Relaxed structures: amorphous Si69Al20Zr11 oxide

A learned potential made each cell by melting and quenching, and DFT then relaxed it at 0 K.

A cell of the glass, with its volume free (Al6O65Si24Zr4), relaxed in r2SCAN+rVV10:
99
Lattice="11.0002 0 0 0 11.0002 0 0 0 11.0002" pbc="T T T"
Si 1.67 8.673 0.121
O 9.607 0.802 0.303
Si 9.504 2.428 0.304
O 4.895 3.888 0.34
O 5.35 9.542 0.593
O 0.574 9.816 0.57
O 3.605 6.011 0.883
O 6.578 7.397 0.971
Si 5.286 2.514 1.147
O 9.429 8.017 1.255
Al 8.07 6.689 1.403
O 7.61 4.971 1.486
O 2.351 8.144 1.507
O 3.849 2.096 1.775
O 9.537 2.828 1.96
Si 3.078 6.819 2.146
O 1.145 1.712 2.172
O 6.48 2.678 2.208
Zr 4.623 9.627 2.399
O 2.973 10.737 2.412
O 10.931 6.305 2.478
Si 2.703 1.323 2.598
Al 7.837 3.67 2.615
Si 10.066 7.659 2.717
Si 10.934 2.517 2.916
O 4.259 7.543 3.009
O 2.313 5.88 3.207
O 8.585 6.985 3.235
O 5.676 0.073 3.282
O 0.538 3.917 3.375
Si 0.78 5.491 3.613
O 10.758 8.763 3.587
O 10.243 1.663 4.076
O 2.859 1.837 4.137
O 8.332 4.472 4.089
O 6.383 6.215 4.344
Si 7.946 5.993 4.47
O 5.539 9.005 4.543
Al 5.112 7.305 4.582
Si 5.688 10.598 4.846
O 0.335 5.935 5.075
Al 0.596 9.125 5.088
O 2.247 8.553 5.273
O 0.612 10.827 5.393
O 4.294 0.098 5.542
Si 10.637 1.063 5.538
Si 3.771 1.624 5.451
O 5.052 2.588 5.606
O 6.918 0.043 5.747
O 8.519 6.633 5.855
O 4.279 6.977 6.087
O 9.318 0.665 6.348
O 0.254 2.336 6.348
O 10.619 8.228 6.269
Si 3.052 7.966 6.526
O 2.831 2.008 6.707
O 7.397 2.48 6.713
O 1.799 4.497 6.693
Si 7.799 0.913 6.806
Si 9.18 7.763 6.835
Si 1.585 2.973 6.943
Si 5.89 3.066 6.938
O 5.798 4.647 7.009
Zr 0.562 6.062 7.11
O 8.186 8.872 7.376
O 2.051 7.182 7.536
O 3.82 8.992 7.514
O 9.756 6.929 8.154
O 2.369 10.967 8.247
O 7.643 0.414 8.331
O 5.333 2.298 8.3
Zr 5.32 6.076 8.367
O 1.451 2.71 8.646
Si 3.511 9.897 8.781
Al 8.209 9.879 8.806
O 0.368 5.042 8.921
O 4.86 10.753 9.097
Si 2.046 1.208 9.203
O 3.822 5.262 9.316
Si 4.946 1.324 9.53
O 6.642 5.293 9.483
O 5.387 7.808 9.504
O 9.911 9.834 9.538
Si 0.921 3.897 9.844
O 0.764 0.797 10.025
O 3.376 1.667 9.953
Zr 9.815 7.634 10.119
O 7.674 8.871 10.136
O 2.805 9.229 10.103
O 0.756 7.524 10.435
O 8.221 3.064 10.644
Si 10.684 10.79 10.63
O 10.818 3.147 10.724
Al 7.687 4.715 10.691
Si 3.645 4.784 10.838
O 8.866 6.065 10.772
Si 6.205 8.396 10.765
O 5.735 1.502 10.929
O 2.156 4.098 10.854

A cell of the glass, with its volume free (Al6O63Si23Zr4), relaxed in r2SCAN+rVV10:
96
Lattice="11.2702 0 0 0 11.2702 0 0 0 11.2702" pbc="T T T"
O 3.442 2.319 0.223
O 10.262 6.664 0.155
O 2.321 6.719 0.488
Si 9.054 7.721 0.624
O 2.899 11.019 0.626
O 7.882 2.692 0.729
O 7.707 6.842 0.737
O 10.662 3.791 0.823
Al 1.554 10.085 1.142
Si 3.537 1.076 1.262
O 0.135 11.097 1.522
O 8.896 0.238 1.578
O 5.036 1.009 1.801
Si 8.245 1.713 1.939
Si 2.173 7.211 2.062
O 9.328 8.408 2.057
O 2.037 8.789 2.202
Si 10.623 3.559 2.379
O 0.795 6.46 2.441
O 2.639 1.412 2.605
O 9.762 2.144 2.705
Al 10.288 0.235 2.777
O 3.46 6.6 2.848
O 0.791 3.192 2.941
O 10.049 4.903 3.115
O 7.278 1.653 3.17
Al 5.553 1.641 3.331
Si 9.451 8.679 3.646
Si 1.779 2.19 3.687
Si 11.078 6.065 3.657
O 5.035 3.23 3.859
O 10.03 10.191 3.884
O 10.358 7.43 4.176
Si 3.886 6.682 4.394
O 8.07 8.653 4.512
O 5.053 0.548 4.63
O 0.92 1.09 4.57
O 5.424 7.204 4.667
O 2.573 3.036 4.766
O 0.697 5.419 4.807
Si 4.039 3.657 5.021
O 2.979 7.905 5.024
O 3.793 5.264 5.128
O 1.538 10.121 5.615
Si 5.722 11.175 5.889
Si 1.369 0.425 6.019
O 5.507 9.53 5.981
O 7.337 0.063 6.053
Si 5.566 7.893 6.102
Si 2.13 8.727 6.114
Zr 8.161 9.54 6.273
O 4.463 3.054 6.485
Al 0.564 5.687 6.458
O 0.985 7.612 6.521
O 2.734 1.012 6.685
O 9.99 9.077 6.735
O 6.956 7.772 7.005
O 0.208 0.647 7.084
O 10.291 6.3 7.058
O 4.499 7.179 7.122
O 5.241 0.614 7.321
Si 4.019 1.764 7.349
Si 10.764 7.806 7.308
O 1.397 4.631 7.505
O 2.89 9.106 7.509
O 9.058 1.066 7.837
Si 10.6 1.295 8.29
Si 3.821 8.066 8.325
O 10.821 2.91 8.37
O 7.492 9.72 8.364
Si 6.703 8.333 8.631
Zr 7.38 0.72 8.735
Si 0.742 3.935 8.798
O 11.188 8.105 8.813
O 3.962 2.155 8.9
O 5.153 8.757 8.956
O 2.912 7.24 9.382
O 6.943 2.498 9.505
O 7.124 7.086 9.535
O 10.886 0.483 9.666
O 1.685 2.973 9.663
O 0.284 5.198 9.778
Si 3.245 3.034 10.081
O 8.855 4.304 10.102
O 3.668 4.576 10.146
O 8.249 0.196 10.33
Zr 0.756 7.41 10.394
Si 7.551 3.519 10.599
Al 3.641 6.182 10.695
O 9.097 8.915 10.829
O 6.507 4.734 10.911
Al 10.217 4.92 10.899
Si 6.59 6.347 10.935
O 0.648 9.192 11.149
Zr 9.947 10.721 11.084
O 5.113 6.87 11.22

A cell of the glass, with its volume free (Al6O65Si24Zr4), relaxed in r2SCAN+rVV10:
99
Lattice="11.3462 0 0 0 11.3462 0 0 0 11.3462" pbc="T T T"
Si 1.394 10.616 0.023
O 0.801 0.732 0.11
O 5.364 4.878 0.135
O 9.976 4.999 0.125
Si 11.075 7.957 0.121
O 0.217 9.5 0.145
Al 0.687 2.411 0.431
Si 7.604 2.149 0.571
O 2.217 3.399 0.646
O 2.226 6.03 1.01
O 2.521 10.406 1.144
O 8.432 3.216 1.438
Si 9.782 4.136 1.47
O 6.555 1.43 1.567
O 10.959 3.042 1.56
O 10.694 7.432 1.566
Si 5.267 5.362 1.665
O 5.148 6.966 1.685
Si 2.425 4.617 1.781
O 3.971 4.561 2.237
O 4.169 0.782 2.342
O 4.563 9.469 2.377
Si 3.47 10.657 2.441
O 6.458 4.927 2.68
O 9.676 5.218 2.678
Si 5.624 1.294 2.886
Si 10.054 6.772 2.949
Si 4.802 7.959 2.924
O 1.448 4.754 3.007
O 8.723 7.608 3.365
O 3.43 7.396 3.597
O 5.639 2.67 3.732
O 6.146 8.03 3.844
O 2.636 10.581 3.833
O 6.054 0.166 3.956
O 11.203 6.936 4.046
Si 6.171 4.158 4.084
Zr 1.766 6.393 4.213
Si 7.659 8.355 4.326
O 7.998 9.949 4.411
O 5.018 4.929 4.914
O 7.486 4.198 5.016
Si 7.094 11.098 5.131
O 2.406 5.017 5.448
O 1.743 8.029 5.693
Zr 2.764 9.824 5.654
O 7.815 1.04 5.771
O 7.794 7.88 5.865
O 4.322 8.686 5.943
Si 3.869 4.888 6.043
O 9.684 5.051 6.2
Si 8.143 4.599 6.446
O 6.289 10.443 6.406
O 3.994 3.561 6.94
O 4.079 6.174 7.003
O 1.334 10.014 7.115
O 7.333 5.795 7.204
O 0.593 6.063 7.206
Si 4.397 7.706 7.214
Al 7.476 1.796 7.292
Si 7.325 7.395 7.315
O 3.58 11.144 7.36
O 8.099 3.351 7.455
Si 10.707 5.046 7.472
Zr 1.118 7.908 7.591
O 11.196 3.504 7.689
O 5.671 1.837 7.818
O 5.861 7.883 7.846
Zr 5.5 11.094 8.066
O 1.123 1.255 8.195
Al 2.014 11.181 8.22
Si 4.693 3.089 8.305
O 3.208 8.255 8.265
O 10.807 8.64 8.342
O 8.233 8.115 8.446
O 7.656 0.577 8.598
Si 0.058 2.299 8.722
O 9.94 5.605 8.745
O 5.586 4.278 8.927
O 10.046 1.51 9.159
Si 9.475 8.771 9.188
O 3.583 2.632 9.388
O 5.007 10.079 9.635
Si 8.878 0.503 9.685
O 9.286 10.276 9.728
Al 3.597 9.13 9.825
O 2.598 5.366 9.853
O 2.181 10.351 9.873
O 0.752 3.014 10.061
Al 2.449 3.68 10.175
O 7.513 5.602 10.221
Al 9.198 5.866 10.235
Si 6.409 4.465 10.311
O 0.817 7.182 10.523
O 9.669 7.761 10.543
O 6.917 2.953 10.682
Si 2.329 6.592 10.862
O 3.325 7.838 10.881
O 8.468 0.971 11.179
